Relaxed structures: F-43m CdSe(110) on P3121 Te(10-10)

1 cell of CdSe(110) on 1 of Te(10-10), with [1-10] along [1-210]; the film is strained by +3.4% and −2.6% in the plane and +0.2% along its normal. The learned potential PET-MAD placed the film on the substrate, for up to three pairs of terminations. DFT then relaxed up to 6 Å on each side of the interface, with the rest of the substrate held and the rest of the film rigid, and the same atoms of each slab alone.

The strained slab of F-43m CdSe(110) alone (11 Cd and 11 Se atoms), relaxed in r2SCAN+rVV10:
22
Lattice="4.4666 0 0 0 5.9503 0 0 0 35.84" pbc="T T F"
Se 1.284 1.077 6.933
Cd 3.517 5.891 7.626
Cd 1.284 2.458 9.165
Se 3.518 3.903 9.31
Se 1.287 0.95 11.391
Cd 3.522 5.451 11.473
Cd 1.281 2.434 13.589
Se 3.514 3.884 13.588
Se 1.281 0.908 15.752
Cd 3.514 5.409 15.753
Cd 1.281 2.434 17.918
Se 3.514 3.884 17.917
Se 1.281 0.908 20.082
Cd 3.514 5.409 20.083
Cd 1.281 2.434 22.248
Se 3.514 3.884 22.247
Se 1.284 0.949 24.44
Cd 3.519 5.444 24.365
Se 3.518 3.9 26.53
Cd 1.286 2.449 26.671
Cd 3.522 5.887 28.215
Se 1.288 1.079 28.907
